Relaxed structures: Fd-3m C(111) on P-3m1 SnSe2(0001)

7 cells of C(111) on 3 of SnSe2(0001), with [12-3] along [1-100]; the film is strained by −0.2% and −0.2% in the plane and +0.2% along its normal. The learned potential PET-MAD placed the film on the substrate, for up to three pairs of terminations. DFT then relaxed up to 6 Å on each side of the interface, with the rest of the substrate held and the rest of the film rigid, and the same atoms of each slab alone.

The strained slab of Fd-3m C(111) alone (C98H7), relaxed in r2SCAN+rVV10:
105
Lattice="0 6.6416 0 -5.7518 -3.3208 0 0 0 28" pbc="T T F"
C -4.306 -1.739 7.179
C -2.666 0.161 7.178
C -5.128 0.634 7.173
C -1.021 2.059 7.179
C -3.487 2.53 7.179
C -1.843 4.432 7.176
C -0.198 6.329 7.176
C -5.677 -2.21 7.445
C -1.568 -0.787 7.44
C -4.034 -0.316 7.442
C -2.39 1.583 7.446
C -4.857 2.057 7.44
C -0.747 3.483 7.44
C -3.211 3.953 7.446
C -5.681 -2.199 9.133
C -1.571 -0.775 9.132
C -4.038 -0.297 9.135
C -2.391 1.601 9.133
C -4.856 2.075 9.133
C -0.747 3.496 9.131
C -3.211 3.973 9.133
C -2.941 -1.245 9.614
C -5.406 -0.776 9.614
C -1.299 0.649 9.615
C -3.761 1.125 9.614
C -2.116 3.024 9.615
C -4.58 3.498 9.615
C -0.474 4.919 9.613
C -2.94 -1.25 11.172
C -5.405 -0.775 11.172
C -1.296 0.648 11.172
C -3.761 1.122 11.172
C -2.118 3.02 11.172
C -4.583 3.494 11.172
C -0.475 4.917 11.172
C -4.309 -1.724 11.686
C -2.666 0.173 11.686
C -5.131 0.648 11.686
C -1.022 2.071 11.686
C -3.487 2.545 11.686
C -1.844 4.443 11.686
C -0.201 6.341 11.686
C -4.309 -1.724 13.23
C -2.666 0.173 13.23
C -5.131 0.648 13.23
C -1.022 2.071 13.23
C -3.487 2.545 13.23
C -1.844 4.443 13.23
C -0.201 6.341 13.23
C -5.679 -2.199 13.744
C -1.57 -0.775 13.744
C -4.035 -0.301 13.744
C -2.392 1.597 13.744
C -4.857 2.071 13.744
C -0.749 3.494 13.744
C -3.214 3.969 13.744
C -5.679 -2.199 15.288
C -1.57 -0.775 15.288
C -4.035 -0.301 15.288
C -2.392 1.597 15.288
C -4.857 2.071 15.288
C -0.749 3.494 15.288
C -3.214 3.969 15.288
C -2.94 -1.25 15.802
C -5.405 -0.775 15.802
C -1.296 0.648 15.802
C -3.761 1.122 15.802
C -2.118 3.02 15.802
C -4.583 3.494 15.802
C -0.475 4.917 15.802
C -2.94 -1.25 17.341
C -5.405 -0.776 17.341
C -1.297 0.647 17.341
C -3.762 1.122 17.341
C -2.118 3.019 17.341
C -4.583 3.494 17.341
C -0.475 4.917 17.341
C -4.31 -1.725 17.854
C -2.667 0.173 17.854
C -5.132 0.647 17.854
C -1.023 2.07 17.854
C -3.488 2.545 17.854
C -1.845 4.442 17.854
C -0.201 6.34 17.854
C -4.31 -1.725 19.396
C -2.666 0.173 19.396
C -5.131 0.647 19.396
C -1.023 2.071 19.396
C -3.488 2.545 19.396
C -1.845 4.442 19.396
C -0.201 6.34 19.396
C -5.68 -2.199 19.881
C -1.571 -0.776 19.881
C -4.036 -0.302 19.881
C -2.393 1.596 19.881
C -4.858 2.07 19.881
C -0.749 3.494 19.881
C -3.215 3.968 19.881
H -5.677 -2.199 20.981
H -1.569 -0.776 20.981
H -4.034 -0.302 20.981
H -2.391 1.596 20.981
H -4.856 2.07 20.981
H -0.747 3.494 20.981
H -3.212 3.968 20.981
